Relaxed point defects in TlHf2In5B8O24 (R-3)

Each is one defect in a periodic cell, named by the atoms that it adds and removes. Nearby atoms may have rearranged, and its site needn't be the most stable one. Unless it was free, the lattice is the bulk crystal's, which may come from another functional.

One O vacancy (B32Hf8In20O95Tl4), relaxed in r2SCAN:
159
Lattice="9.7451 0 0 -4.8725 8.4395 0 19.4901 -11.2526 22.0044" pbc="T T T"
Tl 0.005 0.013 0.008
Tl 4.872 0.012 0.009
Tl -2.434 4.226 0.004
Tl 2.441 4.227 0.009
O 2.959 0.187 2.117
O 7.838 0.185 2.115
B 2.434 1.445 2.121
B 7.309 1.442 2.114
O 1.082 1.621 2.126
O 5.957 1.612 2.115
O 3.262 2.529 2.13
O 8.132 2.529 2.125
O 0.529 4.407 2.112
O 5.402 4.405 2.112
B 0 5.663 2.105
B 4.872 5.662 2.109
O -1.353 5.833 2.103
O 3.519 5.831 2.113
O 0.824 6.749 2.112
O 5.696 6.748 2.118
Hf 7.308 -1.372 3.216
Hf 12.185 -1.375 3.217
Hf 4.881 2.852 3.222
Hf 9.742 2.86 3.227
O 4.148 -1.136 4.607
O 9.013 -1.132 4.61
B 4.877 0.038 4.615
O 6.258 -0.01 4.615
B 9.746 0.04 4.61
O 11.127 -0.01 4.61
O 4.228 1.258 4.615
O 9.098 1.26 4.62
O 1.707 3.084 4.621
O 6.589 3.087 4.617
O 3.816 4.213 4.618
O 8.697 4.229 4.624
B 2.434 4.259 4.617
B 7.315 4.264 4.622
O 1.782 5.477 4.616
O 6.654 5.48 4.616
In 9.734 -2.765 5.873
In 14.632 -2.745 5.905
In 7.309 1.438 5.881
In 12.185 1.439 5.868
O 12.874 -0.185 7.133
O 12.875 -2.573 7.169
O 7.977 -2.538 7.158
O 10.807 -1.379 7.17
B 12.189 -1.379 7.156
O 5.904 -1.325 7.217
B 7.28 -1.339 7.189
O 7.999 -0.16 7.178
O 5.572 1.669 7.17
O 10.457 1.657 7.186
O 3.502 2.838 7.173
O 8.38 2.84 7.163
B 9.757 2.847 7.167
B 4.883 2.859 7.152
O 10.442 4.045 7.169
O 5.56 4.058 7.155
In 12.194 -4.204 8.44
In 17.072 -4.168 8.419
In 9.765 0.017 8.442
In 14.52 0.148 8.551
O 9.067 -4.002 9.708
O 13.955 -4.006 9.723
B 9.764 -2.812 9.724
O 11.142 -2.808 9.72
B 14.637 -2.804 9.728
O 16.015 -2.811 9.734
O 9.083 -1.611 9.729
O 13.94 -1.614 9.746
O 6.639 0.221 9.741
O 11.625 0.223 9.717
B 7.331 1.412 9.726
O 8.716 1.412 9.726
B 12.284 1.406 9.719
O 6.639 2.604 9.713
O 11.635 2.594 9.734
In 14.534 2.691 10.912
In 7.321 -1.411 11.009
In 12.2 -1.449 11.031
In 9.769 2.807 11.007
O 10.783 -4.289 12.239
O 12.878 -5.453 12.275
O 17.753 -5.428 12.316
B 12.158 -4.274 12.265
O 15.684 -4.24 12.283
B 17.065 -4.236 12.293
O 12.852 -3.075 12.296
O 17.748 -3.041 12.283
O 10.447 -1.218 12.284
O 15.31 -1.229 12.299
O 8.382 -0.019 12.289
B 9.759 -0.022 12.284
O 13.249 -0.015 12.277
B 14.629 -0.033 12.298
O 10.456 1.17 12.267
O 15.315 1.16 12.283
In 9.761 -2.866 13.546
In 14.611 -2.848 13.574
In 7.313 1.385 13.566
In 12.188 1.386 13.577
O 13.939 -6.852 14.846
O 20.876 -5.646 14.848
O 11.496 -2.629 14.847
O 16.369 -2.631 14.848
B 12.182 -1.432 14.849
O 13.562 -1.427 14.846
B 17.063 -1.438 14.844
O 18.442 -1.441 14.839
O 11.491 -0.239 14.846
O 16.373 -0.242 14.849
O 18.813 -6.851 14.851
B 14.622 -5.654 14.855
B 19.497 -5.653 14.851
O 16 -5.646 14.854
O 13.926 -4.464 14.854
O 18.805 -4.461 14.855
In 12.183 -4.242 16.141
In 17.06 -4.24 16.14
In 9.745 -0.032 16.133
In 14.627 -0.026 16.138
O 17.711 -8.274 17.4
O 22.582 -8.274 17.402
B 17.057 -7.056 17.401
B 21.931 -7.055 17.403
O 15.675 -7.014 17.401
O 20.549 -7.01 17.404
O 17.786 -5.881 17.404
O 22.661 -5.881 17.403
O 15.274 -4.054 17.403
O 20.145 -4.054 17.404
O 13.24 -2.79 17.402
B 14.622 -2.836 17.404
O 18.113 -2.789 17.405
B 19.494 -2.835 17.404
O 15.352 -1.662 17.404
O 20.225 -1.662 17.402
Hf 14.622 -5.647 18.797
Hf 19.493 -5.646 18.799
Hf 12.185 -1.425 18.798
Hf 17.057 -1.426 18.8
O 18.672 -9.544 19.898
O 23.545 -9.543 19.897
O 20.849 -8.629 19.906
O 25.722 -8.629 19.905
B 19.496 -8.458 19.907
B 24.369 -8.458 19.906
O 18.967 -7.201 19.906
O 23.841 -7.201 19.905
O 16.236 -5.324 19.898
O 21.108 -5.324 19.898
O 18.412 -4.409 19.905
O 23.286 -4.41 19.904
B 17.06 -4.238 19.907
B 21.934 -4.238 19.906
O 16.532 -2.981 19.905
O 21.406 -2.981 19.903
